Relaxed structures from a DFT study of interstitial H in amorphous In-Ga oxide (In:Ga = 1:5)

They can include metastable forms and reference structures, such as a clean host or a free molecule. Learned potentials proposed many of the starting structures, and made any amorphous part.

A periodic cell (Ga60HIn12O108, charge -1), relaxed in HSE06:
181
Lattice="12.9408 0 0 0 12.9408 0 0 0 12.9408" pbc="T T T"
O 3.267 9.925 0.004
Ga 6.115 5.298 0.05
O 9.577 12.344 0.067
In 12.193 8.165 0.209
O 6.139 8.619 0.231
Ga 10.009 1.228 0.393
O 5.778 1.999 0.424
O 2.859 2.208 0.432
Ga 7.973 8.358 0.431
O 8.263 1.799 0.476
Ga 5.143 10.264 0.451
O 8.602 10.026 0.682
In 2.754 0.195 0.833
O 7.487 4.32 0.868
O 6.497 11.583 0.861
O 1.092 8.451 1.007
Ga 5.641 0.245 1.131
O 0.198 3.324 1.144
O 12.918 6.087 1.143
O 11.629 0.599 1.235
O 10.468 2.826 1.353
O 11.801 10.858 1.383
Ga 9.294 4.217 1.504
O 5.325 6.114 1.502
Ga 1.922 6.757 1.545
O 10.588 8.193 1.465
O 1.404 11.827 1.527
Ga 1.983 3.376 1.569
O 2.811 5.025 1.68
Ga 6.957 2.62 1.824
O 8.075 7.105 1.756
In 2.248 9.935 1.861
Ga 12.05 2.204 2.188
In 10.016 10.102 2.191
O 4.444 10.4 2.242
O 4.228 0.122 2.345
O 10.367 5.497 2.255
Ga 12.684 12.36 2.27
O 6.899 0.839 2.552
Ga 6.507 6.965 2.661
O 3.11 8.011 2.703
Ga 4.415 4.931 2.756
O 0.543 1.122 2.856
O 5.196 3.193 2.881
Ga 12.196 5.858 2.906
Ga 9.685 7.185 2.918
O 8.3 3.31 3.056
O 2.067 3.173 3.414
O 1.193 6.475 3.428
O 9.655 11.823 3.388
Ga 7.957 12.653 3.534
Ga 4.412 9.027 3.594
O 6.139 8.443 3.682
O 9.21 8.907 3.703
Ga 4.899 11.895 3.687
O 1.334 9.666 3.792
O 5.928 5.699 3.869
O 11.39 7.218 3.927
O 11.164 2.246 3.963
O 6.733 11.364 3.956
O 12.686 4.517 4.132
O 12.393 11.776 4.053
Ga 1.552 1.595 4.345
Ga 9.376 2.358 4.288
O 8.619 6.257 4.331
Ga 4.772 2.205 4.417
Ga 1.68 4.814 4.367
O 3.51 5.238 4.403
Ga 1.897 7.963 4.383
In 7.377 4.508 4.731
O 4.119 10.527 4.685
In 7.589 9.633 4.777
Ga 1.03 11.169 4.845
O 4.817 0.404 4.912
O 8.552 0.839 4.922
O 1.994 12.786 4.924
Ga 10.757 11.482 4.971
Ga 12.102 3.184 5.276
O 3.603 8.114 5.289
O 6.207 2.85 5.416
Ga 11.84 8.167 5.403
O 3.193 2.196 5.523
O 9.071 3.628 5.554
In 4.754 6.331 5.658
O 0.658 2.286 5.829
O 11.597 9.96 5.806
O 0.593 7.561 5.894
O 9.029 10.864 5.89
Ga 8.917 6.885 5.972
Ga 3.32 0.331 6.165
O 1.511 4.831 6.293
H 6.352 5.516 6.283
O 7.601 8.112 6.316
O 1.762 10.454 6.335
Ga 3.758 9.953 6.418
O 10.687 12.793 6.382
Ga 8.734 12.605 6.502
O 10.446 7.745 6.677
O 6.905 12.905 6.689
Ga 6.775 1.824 6.788
O 11.315 3.384 6.904
O 5.785 9.959 6.947
Ga 2.042 3.063 7.056
O 3.957 11.825 7.127
Ga 0.724 6.213 7.222
O 9.122 5.639 7.344
Ga 9.503 3.772 7.384
Ga 5.715 11.764 7.527
In 10.394 9.721 7.602
O 4.345 6.506 7.684
O 2.596 1.154 7.873
O 8.072 2.677 7.853
Ga 6.998 8.906 7.863
O 3.671 3.544 7.966
O 3.153 9.116 7.997
Ga 1.509 9.951 8.04
Ga 10.86 12.826 8.237
O 5.739 1.864 8.299
O 12.077 6.12 8.336
Ga 10.287 6.593 8.443
O 8.421 9.938 8.411
O 8.989 12.789 8.428
Ga 12.053 3.055 8.616
O 0.919 3.379 8.619
O 12.904 9.188 8.615
Ga 4.515 4.959 8.69
O 1.599 6.811 8.728
Ga 3.321 7.474 8.95
O 11.131 11.165 8.921
O 11.822 1.195 9.005
Ga 4.07 1.919 9.04
O 6.339 4.713 9.117
O 10.408 3.724 9.174
O 1.394 11.386 9.245
O 6.279 11.691 9.239
O 6.615 7.832 9.325
Ga 2.173 0.062 9.418
Ga 6.907 2.922 9.386
O 10.467 8.284 9.385
Ga 8.085 11.513 9.43
O 3.971 0.125 9.833
In 12.875 7.462 9.823
O 9.082 6.007 9.901
Ga 7.226 6.135 9.893
O 3.81 5.873 10.098
In 12.678 10.584 10.281
Ga 1.441 3.07 10.449
O 3.29 2.78 10.526
O 3.639 8.429 10.536
O 1.194 1.125 10.586
O 5.753 2.249 10.824
O 8.162 2.91 10.766
Ga 9.712 9.194 10.843
Ga 12.254 1.127 10.883
O 12.475 3.117 10.903
Ga 9.965 3.211 10.887
Ga 5.299 12.241 10.893
O 8.584 10.634 10.967
In 5.607 8.436 11.126
O 0.748 8.825 11.255
O 7.112 12.845 11.442
Ga 9.956 6.262 11.505
O 11.794 6.678 11.524
O 5.53 10.498 11.509
O 12.286 12.277 11.489
O 10.541 1.589 11.568
O 1.541 4.56 11.632
O 6.578 6.41 11.598
Ga 3.174 5.409 11.751
O 11.218 9.804 11.779
Ga 7.202 1.718 11.915
O 9.034 7.815 11.916
Ga 2.451 8.597 11.991
Ga 4.35 2.552 12.114
O 10.229 4.588 12.219
O 4.592 4.396 12.427
In 12.528 4.619 12.534
O 4.395 12.885 12.532
Ga 7.949 11.514 12.594
O 2.725 6.902 12.716
Ga 11.179 11.513 12.723

A periodic cell (Ga60HIn12O108, charge -1), relaxed in r2SCAN:
181
Lattice="12.9408 0 0 0 12.9408 0 0 0 12.9408" pbc="T T T"
O 3.28 9.972 0.007
O 9.594 12.306 0.082
Ga 6.172 5.331 0.185
In 12.212 8.2 0.155
O 6.058 8.6 0.23
Ga 10.044 1.19 0.395
O 2.892 2.19 0.356
O 8.293 1.722 0.477
O 5.828 2.069 0.456
Ga 7.879 8.324 0.455
Ga 5.165 10.286 0.451
In 2.747 0.114 0.649
O 8.538 9.991 0.691
O 7.589 4.297 0.81
O 6.509 11.632 0.857
O 0.176 3.32 1.019
O 1.129 8.48 0.964
Ga 5.645 0.302 1.137
O 0.001 6.117 1.079
O 11.676 0.574 1.182
Ga 9.415 4.269 1.281
O 10.478 2.79 1.36
Ga 1.962 3.365 1.426
O 10.616 8.223 1.439
O 11.824 10.84 1.377
O 2.824 5.022 1.536
Ga 1.927 6.779 1.512
O 1.44 11.828 1.62
Ga 7.075 2.608 1.78
O 8.055 7.089 1.783
O 5.573 5.948 1.873
In 2.267 9.952 1.889
Ga 12.089 2.201 2.139
O 10.403 5.516 2.181
In 9.989 10.124 2.172
O 4.49 10.38 2.237
O 4.188 0.108 2.285
Ga 12.71 12.356 2.273
O 6.868 0.867 2.594
Ga 4.317 4.83 2.683
O 3.095 8.012 2.7
O 0.573 1.139 2.797
Ga 9.714 7.218 2.83
O 5.33 3.265 2.947
Ga 12.196 5.871 2.852
O 8.362 3.251 3.029
Ga 6.759 6.819 3.113
O 2.018 3.232 3.27
O 1.158 6.481 3.362
O 9.65 11.849 3.374
Ga 7.933 12.648 3.535
Ga 4.44 8.981 3.561
Ga 4.875 11.867 3.637
O 9.194 8.905 3.709
O 6.158 8.426 3.752
O 1.252 9.674 3.785
O 11.219 2.174 3.94
O 11.356 7.196 3.908
O 6.72 11.349 3.935
O 12.636 4.523 4.101
O 12.382 11.821 4.058
O 8.524 6.255 4.198
Ga 1.623 1.616 4.254
Ga 9.442 2.292 4.251
Ga 1.613 4.794 4.292
O 3.451 5.25 4.261
Ga 4.836 2.134 4.359
Ga 1.81 7.985 4.356
In 7.39 4.287 4.615
O 6.029 5.791 4.572
O 4.088 10.487 4.638
In 7.561 9.648 4.838
O 4.853 0.35 4.894
O 8.541 0.832 4.925
Ga 1.015 11.191 4.855
O 2.009 12.78 4.869
Ga 10.754 11.502 4.957
O 3.216 2.221 5.287
Ga 12.103 3.161 5.254
O 3.468 8.137 5.303
Ga 11.802 8.177 5.37
O 6.166 2.828 5.49
O 9.121 3.594 5.512
O 0.713 2.339 5.736
In 4.388 6.31 5.717
O 11.587 9.967 5.782
Ga 8.896 6.841 5.884
O 0.546 7.549 5.852
O 9.036 10.868 5.906
Ga 3.317 0.336 6.13
O 1.599 4.889 6.219
O 7.605 8.048 6.333
Ga 3.706 9.965 6.375
O 1.734 10.469 6.358
O 10.688 12.821 6.373
Ga 8.742 12.622 6.512
O 10.409 7.723 6.628
O 6.905 12.87 6.682
Ga 6.73 1.77 6.837
O 11.334 3.378 6.891
O 5.83 9.927 6.875
Ga 2.082 3.043 6.989
O 3.959 11.796 7.08
Ga 0.712 6.199 7.174
O 9.09 5.608 7.275
Ga 9.498 3.738 7.36
Ga 5.709 11.716 7.489
O 2.658 1.278 7.644
In 10.342 9.725 7.559
O 4.467 6.506 7.716
O 8.036 2.674 7.844
O 3.722 3.607 7.837
Ga 6.991 8.869 7.869
O 3.186 9.126 7.989
Ga 1.57 10.042 8.108
Ga 10.876 12.852 8.235
O 5.695 1.804 8.347
O 12.061 6.103 8.286
Ga 10.253 6.577 8.393
O 8.393 9.934 8.423
O 8.992 12.809 8.436
Ga 12.073 3.127 8.634
O 0.954 3.437 8.558
O 0.016 9.191 8.589
O 1.626 6.772 8.678
Ga 4.504 4.919 8.75
Ga 3.935 1.813 8.918
Ga 3.326 7.489 8.948
O 11.117 11.164 8.873
O 11.805 1.246 9.007
O 10.374 3.768 9.134
O 6.336 4.7 9.142
O 6.262 11.677 9.212
Ga 6.879 2.897 9.402
O 6.589 7.819 9.352
O 10.472 8.271 9.359
O 1.405 11.392 9.387
Ga 8.076 11.54 9.446
In 12.876 7.446 9.769
O 3.922 0.087 9.854
O 9.053 6.01 9.879
Ga 7.192 6.123 9.957
O 3.85 5.923 10.12
In 12.62 10.552 10.248
O 3.352 2.82 10.429
Ga 1.487 3.134 10.381
Ga 2.212 12.692 10.416
O 3.587 8.487 10.524
O 1.157 1.271 10.691
O 8.186 2.903 10.754
O 12.425 3.263 10.774
Ga 9.684 9.172 10.825
Ga 12.244 1.167 10.869
O 5.799 2.225 10.856
Ga 9.981 3.228 10.852
Ga 5.369 12.289 10.86
O 8.577 10.617 10.962
In 5.564 8.468 11.12
O 0.708 8.767 11.272
O 12.252 12.289 11.429
O 7.215 12.836 11.361
Ga 9.92 6.274 11.49
O 11.769 6.637 11.475
O 5.557 10.539 11.513
O 10.573 1.631 11.585
O 1.605 4.578 11.614
O 6.582 6.419 11.681
Ga 3.239 5.434 11.79
O 11.197 9.797 11.764
Ga 7.249 1.704 11.909
O 9.007 7.816 11.933
H 2.1 12.117 11.924
Ga 2.429 8.634 12.018
Ga 4.397 2.55 12.087
O 10.159 4.6 12.259
In 12.554 4.684 12.443
O 4.532 0.087 12.465
O 4.659 4.426 12.478
Ga 7.956 11.497 12.588
O 2.819 6.949 12.731
Ga 11.217 11.519 12.72

A periodic cell (Ga60HIn12O108, charge -1), relaxed in HSE06:
181
Lattice="12.9408 0 0 0 12.9408 0 0 0 12.9408" pbc="T T T"
O 3.276 9.948 0.007
In 12.226 8.18 0.147
O 9.604 12.309 0.063
Ga 6.177 5.319 0.19
O 6.078 8.614 0.192
Ga 10.056 1.191 0.388
O 2.894 2.185 0.386
Ga 7.889 8.329 0.444
Ga 5.16 10.278 0.441
O 8.305 1.72 0.463
O 5.839 2.067 0.473
In 2.765 0.116 0.662
O 8.556 9.994 0.681
O 7.605 4.294 0.812
O 6.504 11.617 0.827
O 0.177 3.324 1.035
O 1.122 8.472 0.977
Ga 5.661 0.293 1.133
O 0.001 6.107 1.077
O 11.67 0.583 1.199
Ga 9.435 4.285 1.241
O 10.471 2.795 1.357
Ga 1.96 3.363 1.449
O 10.638 8.225 1.429
O 11.821 10.859 1.371
Ga 1.929 6.775 1.516
O 2.824 5.017 1.56
O 1.454 11.837 1.628
Ga 7.112 2.586 1.77
O 8.056 7.106 1.778
O 5.592 5.927 1.887
In 2.262 9.95 1.876
Ga 12.079 2.205 2.146
O 10.403 5.521 2.173
In 10.004 10.117 2.155
O 4.488 10.37 2.227
O 4.21 0.081 2.274
Ga 12.716 12.361 2.275
O 6.904 0.84 2.567
Ga 4.319 4.828 2.698
O 3.094 8.016 2.7
O 0.553 1.144 2.819
Ga 9.717 7.219 2.817
Ga 12.196 5.875 2.85
O 5.316 3.264 2.98
O 8.341 3.235 3.051
Ga 6.772 6.816 3.118
O 2.006 3.235 3.291
O 1.161 6.485 3.363
O 9.652 11.819 3.376
Ga 7.947 12.634 3.536
Ga 4.441 8.987 3.551
Ga 4.881 11.867 3.642
O 9.198 8.908 3.68
O 6.154 8.417 3.753
O 1.281 9.686 3.784
O 11.204 2.21 3.944
O 11.354 7.2 3.898
O 6.724 11.345 3.939
O 12.637 4.541 4.108
O 12.389 11.804 4.056
O 8.517 6.261 4.191
Ga 1.604 1.622 4.273
Ga 9.431 2.3 4.269
Ga 1.615 4.803 4.302
O 3.454 5.26 4.275
Ga 1.813 7.991 4.347
Ga 4.82 2.148 4.389
In 7.361 4.267 4.609
O 6.042 5.795 4.59
O 4.101 10.484 4.638
In 7.579 9.64 4.802
O 4.833 0.358 4.886
O 8.558 0.816 4.917
Ga 1.027 11.194 4.853
O 1.998 12.791 4.881
Ga 10.757 11.496 4.951
O 3.2 2.224 5.303
Ga 12.102 3.18 5.255
O 3.465 8.14 5.299
Ga 11.789 8.17 5.368
O 6.157 2.824 5.517
O 9.082 3.593 5.527
O 0.698 2.345 5.749
In 4.402 6.337 5.703
O 0.537 7.551 5.84
O 11.558 9.954 5.777
Ga 8.879 6.838 5.88
O 9.019 10.863 5.897
Ga 3.309 0.338 6.134
O 1.576 4.885 6.225
O 7.604 8.066 6.32
Ga 3.71 9.97 6.377
O 1.735 10.48 6.365
O 10.681 12.803 6.365
Ga 8.733 12.613 6.503
O 10.392 7.726 6.619
O 6.901 12.886 6.695
Ga 6.727 1.782 6.87
O 11.316 3.381 6.886
O 5.804 9.927 6.906
Ga 2.075 3.039 6.999
O 3.964 11.802 7.072
Ga 0.71 6.213 7.167
O 9.093 5.619 7.274
Ga 9.487 3.75 7.366
In 10.313 9.731 7.543
Ga 5.708 11.718 7.494
O 2.664 1.279 7.649
O 4.458 6.498 7.701
O 8.033 2.685 7.864
O 3.702 3.605 7.867
Ga 6.983 8.871 7.86
O 3.182 9.122 7.986
Ga 1.58 10.048 8.115
Ga 10.876 12.839 8.219
O 12.061 6.136 8.278
O 5.691 1.831 8.372
Ga 10.254 6.598 8.383
O 8.38 9.938 8.411
O 8.999 12.789 8.423
Ga 12.064 3.109 8.62
O 0.94 3.42 8.565
O 0.039 9.189 8.612
Ga 4.51 4.923 8.741
O 1.622 6.775 8.671
O 11.132 11.151 8.841
Ga 3.929 1.817 8.932
Ga 3.323 7.481 8.938
O 11.789 1.239 9
O 10.382 3.766 9.134
O 6.339 4.715 9.148
O 6.266 11.7 9.213
O 10.455 8.287 9.345
Ga 6.879 2.917 9.419
O 6.593 7.825 9.354
O 1.414 11.379 9.411
Ga 8.073 11.535 9.436
In 12.891 7.446 9.768
O 3.921 0.087 9.862
O 9.057 6.024 9.873
Ga 7.196 6.133 9.966
O 3.836 5.907 10.107
In 12.616 10.549 10.236
Ga 1.48 3.123 10.383
Ga 2.214 12.692 10.425
O 3.341 2.795 10.454
O 3.594 8.458 10.522
O 1.146 1.26 10.681
O 8.198 2.894 10.753
Ga 9.991 3.226 10.849
O 12.427 3.257 10.788
Ga 9.69 9.175 10.824
Ga 12.24 1.159 10.858
O 5.806 2.254 10.878
Ga 5.367 12.293 10.865
O 8.576 10.615 10.952
In 5.565 8.486 11.101
O 0.71 8.75 11.28
O 12.246 12.282 11.414
O 7.208 12.838 11.368
Ga 9.937 6.28 11.471
O 11.781 6.637 11.466
O 5.516 10.542 11.497
O 10.583 1.635 11.584
O 1.606 4.569 11.609
O 6.584 6.409 11.686
Ga 3.24 5.425 11.781
O 11.207 9.797 11.752
Ga 7.253 1.703 11.905
O 9.02 7.815 11.927
H 2.109 12.125 11.945
Ga 2.434 8.616 12.011
Ga 4.398 2.545 12.107
O 10.166 4.609 12.246
In 12.575 4.673 12.444
O 4.535 0.11 12.465
O 4.654 4.426 12.489
Ga 7.968 11.501 12.582
O 2.802 6.932 12.728
Ga 11.22 11.512 12.708
